Relaxed point defects in SiAl5Ti2 (P-4m2)

Each is one defect in a periodic cell, named by the atoms that it adds and removes. Nearby atoms may have rearranged, and its site needn't be the most stable one. Unless it was free, the lattice is the bulk crystal's, which may come from another functional.

One Ti vacancy (Al40Si8Ti15), relaxed in r2SCAN:
63
Lattice="-7.5736 -7.5736 0 0 7.5736 8.435 -15.1472 15.1472 16.8701" pbc="T T T"
Ti -3.787 -1.893 2.05
Al -5.807 -3.896 2.127
Al -7.574 -3.753 4.247
Al -5.679 -1.894 4.208
Al -5.672 1.893 4.218
Al -1.92 1.893 4.245
Al -11.36 -1.893 6.283
Al -7.574 -1.887 6.299
Al -7.574 1.893 6.301
Al -3.789 1.893 6.302
Ti -9.46 0.009 6.402
Ti -5.687 3.777 6.402
Al -13.252 1.893 8.436
Al -9.462 1.893 8.446
Si -11.354 3.789 8.433
Si -3.793 3.789 8.433
Si -7.574 3.86 8.408
Al -5.666 5.693 8.439
Si -3.781 7.571 8.433
Ti -15.147 1.893 10.484
Ti -11.338 1.893 10.483
Ti -11.36 5.68 10.485
Ti -7.574 5.693 10.486
Al -9.341 3.678 10.562
Al -13.244 3.784 10.58
Al -9.477 7.576 10.58
Al -5.67 7.576 10.58
Al -11.35 3.79 12.64
Al -13.253 5.681 12.643
Al -9.468 5.68 12.643
Al -11.371 7.571 12.64
Al -15.147 7.539 12.682
Al -7.574 7.576 12.653
Al -13.228 9.467 12.68
Al -9.475 9.467 12.653
Al -7.574 11.358 12.653
Al -18.934 5.68 14.718
Al -15.147 5.674 14.734
Al -15.147 9.467 14.709
Al -11.359 9.467 14.737
Ti -17.036 7.575 14.805
Ti -13.259 7.575 14.805
Ti -13.259 11.359 14.805
Ti -9.46 11.351 14.837
Si -15.147 15.074 16.843
Si -15.147 7.579 16.871
Al -20.832 9.467 16.881
Al -17.042 9.467 16.871
Si -15.147 11.355 16.871
Al -17.055 13.241 16.874
Al -13.239 13.241 16.874
Al -9.481 13.267 16.874
Si -11.367 15.145 16.868
Ti -18.956 9.467 18.918
Ti -15.147 13.241 18.921
Al -17.051 11.358 19.015
Al -16.914 15.256 18.997
Al -13.38 15.256 18.997
Al -18.944 11.363 21.075
Al -17.041 13.254 21.078
Al -18.924 15.144 21.075
Ti -17.036 18.933 23.24
Ti -20.835 15.157 23.272

One Al vacancy (Al39Si8Ti16), relaxed in r2SCAN:
63
Lattice="-7.5736 -7.5736 0 0 7.5736 8.435 -15.1472 15.1472 16.8701" pbc="T T T"
Ti -7.574 -5.68 2.062
Ti -3.787 -1.893 2.052
Al -5.68 -1.887 4.216
Al -3.783 0.008 4.217
Al -5.676 1.893 4.216
Al -3.783 3.779 4.217
Al -11.36 -1.893 6.284
Al -7.574 -1.909 6.29
Al -7.574 1.893 6.289
Ti -9.474 0.002 6.384
Ti -5.673 3.785 6.384
Si -11.367 0.004 8.43
Si -7.574 0.006 8.436
Al -9.469 1.893 8.439
Si -7.574 3.781 8.436
Al -9.468 5.671 8.433
Al -5.679 5.671 8.433
Al -1.895 5.69 8.433
Ti -15.147 1.893 10.481
Ti -11.365 1.893 10.481
Ti -11.36 5.68 10.487
Ti -7.574 5.684 10.482
Al -13.257 3.784 10.562
Al -9.461 3.78 10.604
Al -9.464 7.577 10.562
Al -5.683 7.577 10.562
Al -15.147 3.784 12.649
Al -7.574 7.576 12.649
Al -17.041 5.674 12.651
Al -13.254 5.674 12.651
Al -9.467 5.686 12.651
Al -15.147 7.582 12.686
Al -11.365 7.582 12.653
Al -13.289 9.467 12.704
Al -9.472 9.467 12.652
Al -11.365 11.352 12.653
Al -18.934 5.68 14.719
Al -15.147 5.696 14.725
Al -11.403 9.467 14.738
Ti -17.049 7.552 14.822
Ti -13.245 7.552 14.822
Ti -13.245 11.382 14.822
Ti -9.474 11.359 14.819
Si -15.147 7.578 16.826
Al -16.99 9.467 16.822
Al -13.305 9.467 16.822
Si -15.147 11.356 16.826
Si -18.927 7.578 16.865
Al -20.826 9.467 16.875
Si -18.927 11.356 16.865
Si -11.367 11.356 16.865
Al -13.253 13.263 16.868
Ti -18.929 9.467 18.916
Ti -15.147 13.25 18.917
Al -20.834 11.354 19.039
Al -17.038 11.357 18.997
Al -17.034 15.154 19.039
Al -13.26 15.154 19.039
Al -17.005 17.041 21.14
Al -15.147 18.925 21.121
Al -18.891 17.041 23.173
Ti -20.82 15.149 23.254
Ti -17.049 18.956 23.257

One Si vacancy (Al40Si7Ti16), relaxed in r2SCAN:
63
Lattice="-7.5736 -7.5736 0 0 7.5736 8.435 -15.1472 15.1472 16.8701" pbc="T T T"
Al -5.688 -5.688 0
Si -3.787 -3.787 0
Al -1.885 -1.885 0
Ti -7.574 -5.632 2.065
Ti -3.791 -1.887 2.053
Al -1.857 0 2.053
Al -9.464 -1.885 4.234
Al -7.574 0 4.234
Al -3.768 0 4.197
Al -5.683 1.885 4.234
Al -1.885 1.891 4.201
Al -3.787 3.787 4.218
Al 0 3.805 4.238
Al -11.369 -1.902 6.282
Al -3.778 1.902 6.282
Ti -9.515 0 6.37
Al -7.574 1.857 6.382
Ti -5.686 3.791 6.382
Si -11.337 0 8.433
Al -13.258 1.89 8.435
Al -9.459 1.885 8.435
Si -11.36 3.787 8.435
Si -7.574 3.763 8.437
Al -9.463 5.684 8.435
Al -5.684 5.684 8.435
Si -7.574 7.574 8.435
Ti -15.147 1.897 10.489
Ti -11.364 1.887 10.488
Ti -11.356 5.686 10.488
Ti -7.574 5.677 10.489
Al -13.246 3.778 10.588
Al -9.475 3.796 10.588
Al -9.461 7.574 10.584
Al -5.686 7.574 10.584
Al -13.263 5.683 12.636
Al -11.379 7.574 12.632
Al -9.464 9.458 12.669
Al -7.574 11.342 12.673
Al -11.36 11.36 12.653
Al -18.925 5.672 14.717
Al -15.147 5.686 14.721
Al -15.147 9.461 14.721
Al -11.369 9.475 14.717
Ti -17.044 7.574 14.816
Ti -13.25 7.574 14.816
Ti -13.26 11.356 14.817
Ti -9.461 11.364 14.817
Si -18.958 7.574 16.868
Al -17.037 9.463 16.87
Si -15.147 11.384 16.872
Al -13.262 13.262 16.87
Ti -18.93 9.461 18.923
Ti -15.147 13.206 18.935
Al -13.29 15.147 18.924
Al -20.819 11.369 19.023
Al -17.049 11.352 19.023
Al -20.83 13.263 21.104
Al -17.032 13.257 21.071
Al -15.147 15.147 21.071
Al -13.263 17.038 21.071
Ti -20.78 15.147 23.24
Ti -17.035 18.93 23.252
Al -15.147 20.864 23.252
